Relaxed structures: P41212 MgAs4(100) on Fd-3m Ge(110)

1 cell of MgAs4(100) on 4 of Ge(110), with [010] along [001]; the film is strained by +4.8% and +1.0% in the plane and −2.4% along its normal. The learned potential PET-MAD placed the film on the substrate, for up to three pairs of terminations. DFT then relaxed up to 6 Å on each side of the interface, with the rest of the substrate held and the rest of the film rigid, and the same atoms of each slab alone.

The interface (72 As, 88 Ge, 8 H and 18 Mg atoms), relaxed in r2SCAN+rVV10:
186
Lattice="0 5.658 0 -16.0032 0 0 0 0 60.48" pbc="T T F"
H -15.992 1.942 7.021
H -11.992 1.942 7.021
H -7.991 1.942 7.021
H -3.99 1.942 7.021
H -14.002 5.136 7.017
H -10.001 5.136 7.017
H -6 5.136 7.017
H -1.999 5.136 7.017
Ge -15.999 2.852 8.263
Ge -11.999 2.852 8.263
Ge -7.998 2.852 8.263
Ge -3.997 2.852 8.263
Ge -13.999 4.229 8.263
Ge -9.998 4.229 8.263
Ge -5.997 4.229 8.263
Ge -1.997 4.229 8.263
Ge -13.999 0.001 10.235
Ge -9.998 0.001 10.235
Ge -5.998 0.001 10.235
Ge -1.997 0.001 10.235
Ge -15.999 1.418 10.234
Ge -11.998 1.418 10.234
Ge -7.998 1.418 10.234
Ge -3.997 1.418 10.234
Ge -16.001 2.829 12.237
Ge -12.001 2.829 12.237
Ge -8 2.829 12.237
Ge -3.999 2.829 12.237
Ge -14 4.246 12.236
Ge -9.999 4.246 12.236
Ge -5.999 4.246 12.236
Ge -1.998 4.246 12.236
Ge -14.003 0 14.237
Ge -10.002 0 14.237
Ge -6.001 0 14.237
Ge -2 0 14.237
Ge -12.002 1.415 14.237
Ge -8.002 1.415 14.237
Ge -4.001 1.415 14.237
Ge 0 1.415 14.237
Ge -12.002 2.829 16.238
Ge -8.002 2.829 16.238
Ge -4.001 2.829 16.238
Ge 0 2.829 16.238
Ge -14.003 4.244 16.238
Ge -10.002 4.244 16.238
Ge -6.001 4.244 16.238
Ge -2 4.244 16.238
Ge -14.003 0 18.238
Ge -10.002 0 18.238
Ge -6.001 0 18.238
Ge -2 0 18.238
Ge -12.002 1.415 18.238
Ge -8.002 1.415 18.238
Ge -4.001 1.415 18.238
Ge 0 1.415 18.238
Ge -12.002 2.829 20.239
Ge -8.002 2.829 20.239
Ge -4.001 2.829 20.239
Ge 0 2.829 20.239
Ge -14.003 4.244 20.239
Ge -10.002 4.244 20.239
Ge -6.001 4.244 20.239
Ge -2 4.244 20.239
Ge -14.003 0 22.239
Ge -10.002 0 22.239
Ge -6.001 0 22.239
Ge -2 0 22.239
Ge -12.002 1.415 22.239
Ge -8.002 1.415 22.239
Ge -4.001 1.415 22.239
Ge 0 1.415 22.239
Ge -12.096 2.85 24.212
Ge -8.007 2.85 24.195
Ge -10.046 4.181 24.169
Ge -5.981 4.239 24.191
Ge -16.001 2.755 24.323
Ge -3.951 2.84 24.261
Ge -14.081 4.273 24.314
Ge -1.95 4.271 24.296
Ge -10.099 0.003 26.081
Ge -5.979 0.068 26.112
Ge -12.11 1.348 26.141
Ge -8.076 1.378 26.128
Ge -3.915 1.401 26.255
Ge -1.92 5.625 26.373
Ge -16.002 1.523 26.501
Ge -14.075 5.556 26.472
Ge -8.105 3.044 27.93
Ge -5.997 4.269 28.01
Ge -3.93 2.985 28.145
Ge -10.231 4.296 28.092
Ge -12.051 2.639 28.207
Ge -1.962 4.439 28.538
Ge -14.125 4.01 28.631
Ge -0.222 2.581 28.827
As -11.22 0.464 29.644
Mg -5.827 0.208 29.932
As -7.862 1.873 30.039
As -3.944 1.819 30.318
As -12.839 4.717 30.866
As -7.164 3.942 31.121
Mg -2.191 5.585 31.11
As -9.729 1.247 31.431
As -0.224 3.937 31.954
As -5.289 2.74 32.165
As -13.88 0.858 32.313
As -8.687 5.031 32.685
As -4.205 4.751 32.895
As -1.475 2.148 33.064
Mg -10.452 3.251 33.399
As -15.084 4.964 33.822
Mg -6.301 0.538 33.943
As -12.439 1.711 34.152
As -2.946 3.488 34.582
As -8.274 2.246 34.709
As -0.281 1.157 34.944
As -11.072 5.574 35.165
As -4.325 1.635 35.371
As -7.091 4.138 35.746
Mg -14.308 2.841 35.868
Mg -2.327 0.015 36.427
As -9.55 1.304 36.56
As -12.344 4.468 36.933
As -5.577 2.752 37.146
As -0.317 3.992 37.333
As -8.334 5.115 37.606
As -13.574 0.708 37.799
As -4.316 4.644 38.009
As -1.55 2.148 38.376
Mg -10.338 3.444 38.506
Mg -6.317 0.611 39.064
As -15.094 4.976 39.2
As -12.303 1.813 39.567
As -3.064 3.53 39.784
As -8.321 2.29 39.968
As -0.31 1.168 40.24
As -11.072 5.574 40.435
As -4.325 1.635 40.642
As -7.091 4.138 41.016
Mg -14.308 2.841 41.138
Mg -2.327 0.015 41.698
As -9.55 1.304 41.83
As -12.344 4.468 42.203
As -5.577 2.752 42.416
As -0.317 3.992 42.604
As -8.334 5.115 42.877
As -13.574 0.708 43.069
As -4.316 4.644 43.28
As -1.55 2.148 43.646
Mg -10.338 3.444 43.777
Mg -6.317 0.611 44.334
As -15.094 4.976 44.471
As -12.303 1.813 44.837
As -3.064 3.53 45.054
As -8.321 2.29 45.238
As -0.31 1.168 45.51
As -11.072 5.574 45.706
As -4.325 1.635 45.912
As -7.091 4.138 46.286
Mg -14.308 2.841 46.408
Mg -2.327 0.015 46.968
As -9.55 1.304 47.1
As -12.344 4.468 47.473
As -5.577 2.752 47.687
As -0.317 3.992 47.874
As -8.324 5.126 48.127
As -13.602 0.702 48.229
As -4.308 4.625 48.599
As -1.501 2.128 48.943
Mg -10.316 3.486 49.05
Mg -6.344 0.557 49.639
As -15.123 5.08 49.698
As -12.25 1.771 49.896
As -2.994 3.517 50.365
As -8.388 2.2 50.513
As -0.294 1.216 50.845
As -11.333 5.444 50.976
As -4.492 1.796 51.243
Mg -14.168 2.978 51.195
As -7.29 4.12 51.603
As -9.696 1.137 52.283
As -5.296 3.46 52.671
As -12.792 4.644 52.753
Mg -10.544 3.525 53.199
As -8.443 5.118 53.508

The strained slab of P41212 MgAs4(100) alone (72 As and 18 Mg atoms), relaxed in r2SCAN+rVV10:
90
Lattice="0 5.658 0 -16.0032 0 0 0 0 38.4" pbc="T T F"
As -8.305 2.121 7.082
Mg -6.146 0.574 7.355
As -3.981 1.852 7.799
As -7.013 3.85 8.251
As -10.506 4.923 8.342
As -9.448 1.346 9.076
Mg -2.553 0.214 9.367
As -12.502 4.386 9.438
As -5.387 2.583 9.637
As -0.417 4.139 9.716
As -8.353 4.953 10.026
As -13.633 0.741 10.231
As -4.484 4.602 10.656
As -1.555 2.315 10.887
Mg -10.453 3.389 11.089
As -15.188 5.035 11.613
Mg -6.355 0.627 11.65
As -12.363 1.762 12.051
As -3.134 3.538 12.352
As -8.36 2.272 12.464
As -0.347 1.238 12.716
As -11.101 5.552 12.936
As -4.355 1.613 13.142
As -7.121 4.115 13.517
Mg -14.337 2.819 13.639
Mg -2.356 5.651 14.198
As -9.579 1.282 14.331
As -12.373 4.445 14.703
As -5.607 2.729 14.917
As -0.347 3.97 15.104
As -8.363 5.093 15.377
As -13.604 0.685 15.57
As -4.346 4.622 15.78
As -1.58 2.126 16.147
Mg -10.367 3.422 16.277
Mg -6.347 0.589 16.835
As -15.123 4.954 16.971
As -12.333 1.791 17.337
As -3.093 3.507 17.555
As -8.35 2.268 17.738
As -0.339 1.146 18.01
As -11.101 5.552 18.206
As -4.355 1.613 18.412
As -7.121 4.115 18.787
Mg -14.337 2.819 18.909
Mg -2.356 5.651 19.468
As -9.579 1.282 19.601
As -12.373 4.445 19.974
As -5.607 2.729 20.187
As -0.347 3.97 20.375
As -8.363 5.093 20.648
As -13.604 0.685 20.84
As -4.346 4.622 21.05
As -1.58 2.126 21.417
Mg -10.367 3.422 21.547
Mg -6.347 0.589 22.105
As -15.123 4.954 22.241
As -12.333 1.791 22.608
As -3.093 3.507 22.825
As -8.35 2.268 23.009
As -0.339 1.146 23.281
As -11.101 5.552 23.477
As -4.355 1.613 23.683
As -7.121 4.115 24.057
Mg -14.337 2.819 24.179
Mg -2.356 5.651 24.739
As -9.579 1.282 24.871
As -12.373 4.445 25.244
As -5.607 2.729 25.457
As -0.347 3.97 25.645
As -8.354 5.104 25.898
As -13.632 0.68 26
As -4.338 4.603 26.37
As -1.53 2.105 26.714
Mg -10.345 3.464 26.821
Mg -6.373 0.535 27.41
As -15.153 5.058 27.469
As -12.279 1.749 27.666
As -3.023 3.495 28.136
As -8.418 2.178 28.283
As -0.324 1.193 28.615
As -11.363 5.422 28.747
As -4.522 1.773 29.014
Mg -14.197 2.956 28.965
As -7.319 4.098 29.374
As -9.726 1.115 30.054
As -5.326 3.438 30.441
As -12.822 4.622 30.523
Mg -10.574 3.503 30.969
As -8.472 5.095 31.278

The interface (72 As, 88 Ge, 8 H and 18 Mg atoms), relaxed in r2SCAN+rVV10:
186
Lattice="0 5.658 0 -16.0032 0 0 0 0 60.48" pbc="T T F"
H -15.992 1.942 6.602
H -11.992 1.942 6.602
H -7.991 1.942 6.602
H -3.99 1.942 6.602
H -14.002 5.136 6.598
H -10.001 5.136 6.598
H -6 5.136 6.598
H -1.999 5.136 6.598
Ge -15.999 2.852 7.844
Ge -11.999 2.852 7.844
Ge -7.998 2.852 7.844
Ge -3.997 2.852 7.844
Ge -13.999 4.229 7.843
Ge -9.998 4.229 7.843
Ge -5.997 4.229 7.843
Ge -1.997 4.229 7.843
Ge -13.999 0.001 9.815
Ge -9.998 0.001 9.815
Ge -5.998 0.001 9.815
Ge -1.997 0.001 9.815
Ge -15.999 1.418 9.815
Ge -11.998 1.418 9.815
Ge -7.998 1.418 9.815
Ge -3.997 1.418 9.815
Ge -16.001 2.829 11.817
Ge -12.001 2.829 11.817
Ge -8 2.829 11.817
Ge -3.999 2.829 11.817
Ge -14 4.246 11.817
Ge -9.999 4.246 11.817
Ge -5.999 4.246 11.817
Ge -1.998 4.246 11.817
Ge -14.003 0 13.818
Ge -10.002 0 13.818
Ge -6.001 0 13.818
Ge -2 0 13.818
Ge -12.002 1.415 13.818
Ge -8.002 1.415 13.818
Ge -4.001 1.415 13.818
Ge 0 1.415 13.818
Ge -12.002 2.829 15.818
Ge -8.002 2.829 15.818
Ge -4.001 2.829 15.818
Ge 0 2.829 15.818
Ge -14.003 4.244 15.818
Ge -10.002 4.244 15.818
Ge -6.001 4.244 15.818
Ge -2 4.244 15.818
Ge -14.003 0 17.819
Ge -10.002 0 17.819
Ge -6.001 0 17.819
Ge -2 0 17.819
Ge -12.002 1.415 17.819
Ge -8.002 1.415 17.819
Ge -4.001 1.415 17.819
Ge 0 1.415 17.819
Ge -12.002 2.829 19.819
Ge -8.002 2.829 19.819
Ge -4.001 2.829 19.819
Ge 0 2.829 19.819
Ge -14.003 4.244 19.819
Ge -10.002 4.244 19.819
Ge -6.001 4.244 19.819
Ge -2 4.244 19.819
Ge -14.003 0 21.819
Ge -10.002 0 21.819
Ge -6.001 0 21.819
Ge -2 0 21.819
Ge -12.002 1.415 21.819
Ge -8.002 1.415 21.819
Ge -4.001 1.415 21.819
Ge 0 1.415 21.819
Ge -15.95 2.838 23.849
Ge -8.069 2.825 23.824
Ge -4.006 2.859 23.769
Ge -6.047 4.223 23.782
Ge -1.967 4.226 23.811
Ge -10.048 4.266 23.846
Ge -12.012 2.804 23.851
Ge -13.97 4.283 23.878
Ge -6.125 0.069 25.685
Ge -4.017 1.361 25.706
Ge -1.945 0.055 25.755
Ge -15.931 1.419 25.89
Ge -11.988 1.439 25.941
Ge -8.128 1.452 25.855
Ge -10.051 5.564 25.934
Ge -13.965 5.597 25.989
Ge -4.028 3.034 27.442
Ge -6.202 4.114 27.49
Ge -11.889 3.317 27.572
Ge -1.898 4.186 27.677
Ge -15.803 2.916 27.887
Ge -8.105 2.628 27.996
Ge -9.835 4.478 28.233
Ge -13.922 4.547 28.327
Mg -4.41 1.352 29.31
As -2.188 0.103 29.575
As -6.247 5.325 29.583
As -0.457 1.694 30.272
Mg -8.182 1.263 30.457
As -4.789 3.647 30.516
As -14.897 0.429 31.655
As -2.931 4.742 31.67
As -6.051 2.282 32.028
As -10.14 2.002 32.123
As -1.672 2.736 32.21
As -13.905 2.354 32.6
As -7.345 4.188 32.74
As -11.17 5.615 33.039
Mg -3.911 1.268 33.439
Mg -15.841 4.074 33.791
As -8.847 2.761 34.053
As -5.908 5.271 34.38
As -12.684 1.315 34.453
As -1.88 0.078 34.747
As -9.983 4.713 34.998
As -4.663 3.382 35.208
As -13.92 5.102 35.414
As -0.682 1.946 35.788
Mg -7.899 0.649 35.911
Mg -11.921 3.482 36.47
As -3.14 4.77 36.602
As -5.935 2.276 36.975
As -15.171 0.56 37.189
As -9.911 1.801 37.376
As -1.925 2.923 37.649
As -7.165 4.174 37.842
As -13.91 2.453 38.052
As -11.145 5.615 38.419
Mg -3.929 1.253 38.549
Mg -15.911 4.078 39.107
As -8.685 2.784 39.243
As -5.894 5.28 39.609
As -12.658 1.338 39.826
As -1.912 0.099 40.011
As -9.904 4.635 40.282
As -4.663 3.382 40.478
As -13.92 5.102 40.684
As -0.682 1.946 41.059
Mg -7.899 0.649 41.181
Mg -11.921 3.482 41.74
As -3.14 4.77 41.873
As -5.935 2.276 42.246
As -15.171 0.56 42.459
As -9.911 1.801 42.646
As -1.925 2.923 42.92
As -7.165 4.174 43.112
As -13.91 2.453 43.322
As -11.145 5.615 43.689
Mg -3.929 1.253 43.819
Mg -15.911 4.078 44.377
As -8.685 2.784 44.513
As -5.894 5.28 44.88
As -12.658 1.338 45.097
As -1.912 0.099 45.281
As -9.904 4.635 45.553
As -4.663 3.382 45.748
As -13.92 5.102 45.955
As -0.682 1.946 46.329
Mg -7.899 0.649 46.451
Mg -11.921 3.482 47.011
As -3.14 4.77 47.143
As -5.935 2.276 47.516
As -15.171 0.56 47.729
As -9.911 1.801 47.917
As -1.921 2.943 48.176
As -7.16 4.175 48.402
As -13.944 2.478 48.52
As -11.102 5.554 48.909
Mg -3.892 1.31 49.114
Mg -15.951 4.097 49.659
As -8.685 2.773 49.821
As -5.78 5.167 50.125
As -12.65 1.296 50.191
As -1.876 0.149 50.549
As -9.932 4.606 50.831
As -4.516 3.383 50.888
As -13.934 5.175 51.141
As -0.638 1.994 51.537
Mg -12.13 3.382 51.829
As -3.137 4.731 52.361
As -14.939 0.82 52.947
As -1.875 2.926 53.416
Mg -15.499 3.993 53.765
As -13.453 2.424 53.909

The strained slab of P41212 MgAs4(100) alone (72 As and 18 Mg atoms), relaxed in r2SCAN+rVV10:
90
Lattice="0 5.658 0 -16.0032 0 0 0 0 38.4" pbc="T T F"
As -6.404 5.215 6.688
Mg -4.371 1.146 6.846
As -1.979 0.09 7.239
As -4.928 3.619 7.689
As -0.764 1.978 8.245
Mg -7.747 0.577 8.75
As -3.244 4.826 9.085
As -5.94 2.361 9.527
As -9.966 1.825 9.773
As -15.488 0.734 9.932
As -1.988 2.975 10.116
As -13.912 2.33 10.368
As -7.226 4.153 10.455
As -11.157 5.595 10.785
Mg -3.944 1.269 11.007
Mg -0.006 4.075 11.603
As -8.778 2.726 11.714
As -5.914 5.293 12.138
As -12.664 1.288 12.226
As -1.952 0.119 12.472
As -9.963 4.636 12.713
As -4.689 3.371 12.94
As -13.946 5.09 13.146
As -0.708 1.934 13.521
Mg -7.925 0.638 13.643
Mg -11.947 3.47 14.202
As -3.167 4.759 14.335
As -5.961 2.264 14.708
As -15.198 0.548 14.921
As -9.938 1.789 15.109
As -1.951 2.912 15.382
As -7.192 4.162 15.574
As -13.936 2.441 15.784
As -11.171 5.603 16.151
Mg -3.955 1.241 16.282
Mg -15.938 4.066 16.839
As -8.711 2.773 16.976
As -5.921 5.268 17.342
As -12.684 1.326 17.559
As -1.938 0.087 17.743
As -9.93 4.623 18.015
As -4.689 3.371 18.211
As -13.946 5.09 18.417
As -0.708 1.934 18.791
Mg -7.925 0.638 18.913
Mg -11.947 3.47 19.473
As -3.167 4.759 19.605
As -5.961 2.264 19.978
As -15.198 0.548 20.191
As -9.938 1.789 20.379
As -1.951 2.912 20.652
As -7.192 4.162 20.844
As -13.936 2.441 21.055
As -11.171 5.603 21.421
Mg -3.955 1.241 21.552
Mg -15.938 4.066 22.11
As -8.711 2.773 22.246
As -5.921 5.268 22.612
As -12.684 1.326 22.829
As -1.938 0.087 23.013
As -9.93 4.623 23.285
As -4.689 3.371 23.481
As -13.946 5.09 23.687
As -0.708 1.934 24.061
Mg -7.925 0.638 24.184
Mg -11.947 3.47 24.743
As -3.167 4.759 24.876
As -5.961 2.264 25.248
As -15.198 0.548 25.462
As -9.938 1.789 25.649
As -1.948 2.931 25.909
As -7.186 4.163 26.135
As -13.97 2.466 26.253
As -11.128 5.543 26.642
Mg -3.918 1.298 26.846
Mg -15.977 4.085 27.392
As -8.711 2.761 27.554
As -12.676 1.285 27.923
As -5.806 5.155 27.858
As -1.902 0.138 28.281
As -4.542 3.371 28.62
As -9.959 4.594 28.563
As -13.96 5.163 28.874
As -0.665 1.982 29.269
Mg -12.156 3.37 29.562
As -3.163 4.72 30.093
As -14.965 0.808 30.679
As -1.901 2.915 31.149
Mg -15.525 3.981 31.497
As -13.479 2.412 31.641
